Relaxed structures from a DFT study of interstitial C at the asymmetric 52.2° grain boundary (3 -4 0)/(2 -11 10) (Σ75) in bcc W

They can include metastable forms and reference structures, such as a clean host or a free molecule. Learned potentials proposed many of the starting structures, and made any amorphous part.

The boundary with its guests taken out again (W292), relaxed in r2SCAN:
292
Lattice="9.507 0 0.0037 -3.169 15.8449 -0.0071 1.6821 1.8777 31.3922" pbc="T T T"
W 0.808 6.817 0.158
W 3.973 6.818 0.154
W 7.144 6.817 0.158
W -0.764 4.593 0.463
W 2.404 4.595 0.457
W 5.574 4.596 0.459
W 0.812 2.363 0.761
W 3.986 2.365 0.758
W 7.149 2.365 0.762
W 2.376 0.159 1.112
W 5.541 0.155 1.127
W 8.706 0.157 1.118
W -2.412 13.801 1.446
W 0.759 13.804 1.445
W 3.924 13.796 1.455
W -0.836 11.573 1.747
W 2.338 11.572 1.759
W 5.502 11.577 1.754
W 0.787 9.334 2.057
W 3.952 9.335 2.066
W 7.105 9.337 2.052
W -0.763 7.122 2.391
W 2.407 7.119 2.399
W 5.572 7.131 2.395
W 0.841 4.922 2.661
W 4.013 4.927 2.659
W 7.182 4.926 2.666
W 2.422 2.683 2.937
W 5.59 2.684 2.953
W 8.74 2.676 2.958
W 0.754 0.463 3.353
W 3.937 0.462 3.377
W 7.087 0.46 3.377
W -0.862 14.133 3.677
W 2.3 14.141 3.702
W 5.47 14.138 3.683
W 0.712 11.914 3.923
W 7.047 11.914 3.937
W 3.886 11.889 3.953
W -0.839 9.631 4.198
W 2.4 9.613 4.265
W 5.514 9.643 4.28
W 0.859 7.396 4.681
W 4.027 7.415 4.665
W 7.202 7.406 4.659
W -0.672 5.226 4.902
W 2.499 5.223 4.901
W 5.669 5.249 4.885
W 0.913 3 5.031
W 4.086 3.007 5.05
W 7.229 3.002 5.082
W 2.243 0.784 5.608
W 8.538 0.741 5.699
W 5.395 0.755 5.829
W 3.74 14.415 5.992
W 0.592 14.454 6.018
W 6.957 14.493 5.994
W -0.984 12.248 6.107
W 2.193 12.174 6.085
W 5.374 12.266 6.104
W 0.673 9.948 6.204
W 7.08 9.92 6.343
W 3.98 9.909 6.515
W 5.749 7.695 7.023
W 9.034 3.01 7.122
W 4.248 5.413 7.128
W 2.583 7.546 7.136
W -0.569 7.722 7.105
W 2.748 3.027 7.151
W 5.896 3.29 7.231
W 1.05 5.298 7.157
W 7.438 5.513 7.195
W 1.902 9.968 8.304
W -0.839 10.6 8.333
W 6.033 11.316 8.381
W 3.441 12.211 8.367
W 0.732 12.841 8.401
W -1.916 13.547 8.425
W 4.989 14.397 8.409
W 2.266 15.091 8.492
W -0.389 15.869 8.498
W 9.639 0.77 8.667
W 6.959 1.437 8.893
W 4.259 2.147 9.141
W 1.476 3.033 9.325
W 8.353 3.835 9.391
W 5.718 4.513 9.496
W 3.051 5.235 9.476
W 0.436 6.044 9.6
W 7.314 6.744 9.638
W 4.724 7.429 9.64
W 2.157 8.103 10.039
W -0.436 8.847 10.137
W 6.434 9.549 10.18
W 3.847 10.357 10.328
W 1.191 11.156 10.512
W -1.447 11.868 10.571
W 5.421 12.619 10.611
W 2.775 13.382 10.683
W 0.114 14.105 10.735
W 6.982 14.842 10.801
W 4.338 15.575 10.906
W 1.665 16.272 11.033
W 2.169 1.173 11.171
W 9.015 1.917 11.286
W 6.365 2.65 11.406
W 3.698 3.395 11.533
W 1.046 4.16 11.658
W 7.908 4.903 11.752
W 5.268 5.642 11.824
W 2.651 6.35 11.956
W 0.011 7.09 12.091
W 6.892 7.826 12.155
W 4.277 8.569 12.267
W 1.652 9.317 12.425
W -0.988 10.062 12.518
W 5.902 10.8 12.603
W 3.281 11.559 12.71
W 0.627 12.315 12.822
W 7.489 13.055 12.9
W 4.85 13.788 12.989
W 2.201 14.521 13.091
W -0.451 15.258 13.184
W 6.407 15.988 13.284
W 6.924 0.873 13.397
W 4.277 1.613 13.512
W 1.619 2.347 13.628
W 8.476 3.083 13.735
W 5.831 3.825 13.843
W 3.193 4.563 13.955
W 0.549 5.303 14.069
W 7.411 6.043 14.172
W 4.782 6.784 14.268
W 2.155 7.524 14.391
W -0.481 8.263 14.493
W 6.39 9.009 14.592
W 3.768 9.757 14.699
W 1.133 10.504 14.812
W 7.999 11.246 14.911
W 5.363 11.99 15.014
W 2.726 12.73 15.12
W 0.083 13.471 15.224
W 6.944 14.208 15.323
W 4.299 14.941 15.429
W 1.652 15.677 15.536
W -0.995 16.411 15.642
W 9.027 1.3 15.75
W 6.38 2.034 15.857
W 3.734 2.77 15.963
W 1.088 3.503 16.07
W 7.949 4.24 16.169
W 5.306 4.981 16.272
W 2.67 5.721 16.379
W 0.033 6.465 16.481
W 6.9 7.207 16.58
W 4.264 7.954 16.693
W 1.643 8.702 16.801
W 8.514 9.448 16.899
W 5.878 10.187 17.001
W 3.25 10.927 17.124
W 0.622 11.668 17.22
W 7.483 12.408 17.323
W 4.839 13.148 17.438
W 2.202 13.886 17.549
W -0.443 14.628 17.657
W 6.414 15.364 17.764
W 3.756 16.098 17.88
W 1.108 16.838 17.995
W 1.625 1.723 18.108
W 8.483 2.453 18.208
W 5.832 3.19 18.302
W 3.182 3.923 18.404
W 0.543 4.656 18.492
W 7.405 5.396 18.571
W 4.752 6.152 18.683
W 2.13 6.911 18.789
W 9.02 7.649 18.874
W 6.38 8.394 18.967
W 3.755 9.142 19.125
W 1.14 9.885 19.237
W 8.021 10.621 19.301
W 5.382 11.361 19.436
W 2.764 12.069 19.568
W 0.124 12.808 19.641
W 6.986 13.551 19.734
W 4.334 14.316 19.86
W 1.667 15.061 19.987
W -0.983 15.794 20.106
W 5.864 16.538 20.222
W 6.368 1.439 20.359
W 3.695 2.136 20.487
W 1.05 2.869 20.591
W 7.918 3.606 20.657
W 5.257 4.329 20.71
W 2.612 5.092 20.781
W 9.479 5.843 20.821
W 6.842 6.555 20.88
W 4.185 7.354 21.065
W 1.598 8.162 21.212
W 8.469 8.864 21.256
W 5.875 9.608 21.353
W 3.309 10.282 21.752
W 0.719 10.967 21.755
W 7.597 11.667 21.792
W 4.982 12.476 21.916
W 2.314 13.198 21.896
W -0.32 13.876 22.002
W 6.557 14.678 22.068
W 3.773 15.564 22.251
W 1.074 16.274 22.5
W -1.606 16.941 22.726
W 8.421 1.842 22.894
W 5.767 2.62 22.901
W 3.044 3.314 22.983
W 9.949 4.164 22.967
W 7.3 4.87 22.991
W 4.591 5.5 23.025
W 1.999 6.395 23.012
W 8.872 7.111 23.059
W 6.131 7.743 23.088
W 0.594 12.198 24.197
W 6.982 12.413 24.235
W 2.137 14.421 24.161
W 5.284 14.684 24.241
W 8.601 9.989 24.288
W 5.449 10.165 24.256
W 3.784 12.298 24.264
W -1.002 14.701 24.27
W 2.283 10.016 24.37
W 4.052 7.802 24.877
W 0.952 7.791 25.049
W 7.36 7.763 25.188
W 2.659 5.445 25.288
W 5.84 5.537 25.307
W 9.017 5.463 25.285
W 1.076 3.218 25.399
W 4.292 3.296 25.4
W 7.44 3.257 25.374
W 2.637 16.956 25.563
W -0.505 16.97 25.693
W 5.789 16.927 25.785
W 0.804 14.709 26.31
W 3.946 14.704 26.343
W 7.12 14.711 26.361
W 2.364 12.462 26.507
W 5.533 12.488 26.491
W 8.704 12.485 26.49
W 0.83 10.305 26.733
W 4.006 10.296 26.727
W 7.173 10.315 26.712
W 2.518 8.068 27.112
W 5.632 8.098 27.127
W 8.872 8.08 27.195
W 4.147 5.822 27.439
W 0.985 5.797 27.455
W 7.32 5.797 27.469
W 2.562 3.573 27.709
W 5.733 3.57 27.69
W 8.895 3.578 27.716
W 4.096 17.249 28.016
W 7.278 17.248 28.039
W 0.945 17.251 28.015
W -0.708 15.035 28.435
W 2.443 15.027 28.439
W 5.61 15.028 28.455
W 0.851 12.785 28.727
W 4.02 12.784 28.733
W 7.191 12.789 28.731
W 2.46 10.58 28.997
W 5.625 10.592 28.993
W 8.796 10.589 29.001
W 0.927 8.374 29.34
W 4.08 8.376 29.326
W 7.246 8.377 29.336
W 2.53 6.134 29.638
W 5.694 6.139 29.633
W 8.869 6.138 29.645
W 4.108 3.915 29.937
W 7.274 3.907 29.948
W 10.444 3.91 29.947
W -0.673 17.554 30.275
W 2.492 17.556 30.265
W 5.656 17.552 30.28
W 0.883 15.346 30.63
W 4.046 15.346 30.635
W 7.22 15.348 30.632
W 2.459 13.115 30.933
W 5.629 13.116 30.936
W 8.796 13.118 30.929
W 0.888 10.894 31.235
W 4.06 10.893 31.238
W 7.224 10.894 31.234
